Relaxed structures from a DFT study of B on Al's site next to a vacancy of Al in AlN (P63mc)

They can include metastable forms, forms that only their symmetry keeps from distorting, and reference structures, such as a clean host or a free molecule. Many lattices were held, and may come from another functional. Learned potentials proposed many of the starting structures, and made any amorphous part.

A supercell with the defect (78 Al, 1 B and 80 N atoms, charge -2, net moment 1 μB), relaxed in HSE06:
159
Lattice="-12.4285 0 0 6.2142 -5.3817 9.9579 -1.5536 13.4542 0" pbc="T T T"
Al -12.399 1.803 0.033
B -9.27 1.844 0.043
Al -10.861 4.427 0.005
Al -12.421 7.166 0.001
Al -9.32 7.159 0.005
Al -9.421 12.587 0.01
Al -6.233 12.569 0.01
N -9.307 1.811 1.69
N -7.765 -0.891 1.913
N -4.666 -0.891 1.912
N -1.568 -0.894 1.909
N -6.211 1.8 1.893
N -3.104 1.795 1.896
N 0.001 1.802 1.908
N -10.876 4.478 1.898
N -7.757 4.483 1.889
N -4.657 4.485 1.889
N -1.555 4.483 1.896
N -9.318 7.164 1.905
N -6.214 7.173 1.885
N -3.111 7.164 1.893
N 0.001 7.166 1.904
N -10.874 9.848 1.911
N -7.772 9.871 1.898
N -4.664 9.866 1.899
N -1.554 9.852 1.905
N -10.876 -0.885 2.247
Al -10.847 0.893 2.442
Al -7.789 0.904 2.428
Al -9.315 3.568 2.433
Al -4.662 0.898 2.485
Al -1.545 0.885 2.49
Al -6.208 3.587 2.482
Al -3.106 3.586 2.486
Al -0.002 3.589 2.496
Al -10.874 6.274 2.489
Al -7.763 6.275 2.485
Al -4.662 6.28 2.487
Al -1.557 6.279 2.49
Al -9.326 8.97 2.486
Al -6.22 8.971 2.476
Al -3.101 8.969 2.474
Al -0.002 8.975 2.49
Al -10.894 11.663 2.47
Al -7.778 11.667 2.488
Al -4.661 11.666 2.483
Al -1.541 11.667 2.471
N -9.314 3.587 4.347
N -9.273 -1.827 4.414
N -6.203 -1.796 4.4
N -3.117 -1.792 4.384
N -0.052 -1.824 4.42
N -7.78 0.911 4.354
N -4.66 0.896 4.392
N -1.552 0.899 4.398
N 1.57 0.977 4.387
N -6.209 3.586 4.374
N -3.107 3.59 4.385
N -0.01 3.605 4.395
N -7.76 6.277 4.38
N -4.665 6.279 4.385
N -1.562 6.282 4.391
N 1.554 6.275 4.386
N -9.309 8.961 4.392
N -6.216 8.964 4.377
N -3.112 8.959 4.372
N -0.002 8.965 4.402
Al 1.555 -0.89 4.794
Al -7.765 -0.895 4.964
Al -4.655 -0.902 4.987
Al -1.564 -0.906 4.987
Al -9.315 1.811 4.988
Al -6.221 1.794 4.966
Al -3.107 1.797 4.982
Al 0.006 1.806 4.977
Al -7.764 4.484 4.968
Al -4.664 4.488 4.982
Al -1.562 4.495 4.992
Al 1.562 4.482 4.973
Al -9.315 7.17 4.981
Al -6.214 7.176 5
Al -3.117 7.183 4.994
Al -0.002 7.173 4.987
Al -7.76 9.86 4.987
Al -4.657 9.864 4.951
Al -1.569 9.857 4.99
Al 1.563 9.858 4.985
N -3.098 -3.585 6.83
N 1.554 -0.891 6.81
N -6.188 -3.601 6.902
N -0.015 -3.602 6.904
N 3.112 -3.601 6.893
N -7.754 -0.893 6.874
N -4.644 -0.912 6.9
N -1.572 -0.902 6.899
N -6.209 1.783 6.871
N -3.11 1.797 6.881
N -0.009 1.801 6.883
N 3.119 1.802 6.883
N -7.761 4.475 6.852
N -4.668 4.478 6.861
N -1.565 4.497 6.892
N 1.559 4.484 6.877
N -9.325 7.18 6.861
N -6.212 7.189 6.894
N -3.115 7.205 6.883
N -0.004 7.17 6.883
Al 0.015 -1.787 7.43
Al 3.097 -1.787 7.425
Al 1.556 0.887 7.433
Al -6.212 -1.801 7.471
Al -3.101 -1.841 7.497
Al -7.763 0.897 7.47
Al -4.657 0.889 7.472
Al -1.561 0.894 7.469
Al -6.215 3.591 7.471
Al -3.124 3.599 7.489
Al -0.005 3.599 7.473
Al 3.122 3.601 7.488
Al -7.764 6.279 7.533
Al -4.67 6.277 7.541
Al -1.578 6.301 7.495
Al 1.562 6.285 7.484
Al -6.157 8.966 7.486
Al -3.148 8.989 7.51
Al -0.006 8.963 7.473
Al 3.122 8.956 7.477
N 0.011 -1.79 9.346
N 3.107 -1.794 9.347
N 1.547 0.887 9.347
N -4.529 6.193 9.329
N 4.5 6.193 9.322
N 1.525 -4.47 9.376
N 4.694 -4.478 9.378
N -1.73 -4.355 9.444
N -4.416 -4.073 9.379
N -3.086 -1.962 9.434
N -6.22 -1.794 9.369
N -4.647 0.851 9.374
N -1.563 0.861 9.369
N 4.663 0.887 9.368
N -3.103 3.549 9.38
N -6.214 3.561 9.365
N -0.015 3.596 9.371
N 3.092 3.558 9.378
N -1.568 6.332 9.387
N 1.512 6.296 9.379
Al 3.111 -3.59 9.946
Al 1.556 -0.9 9.941
Al -0.007 1.791 9.94
Al 3.101 1.785 9.948
Al -1.584 4.515 9.95
Al -0.051 -3.571 9.953
Al -1.544 -0.94 9.952
Al 4.656 -0.901 9.95
Al -4.673 4.519 9.954
Al 1.558 4.497 9.95
Al 4.668 4.521 9.95
Al 3.132 7.149 9.957
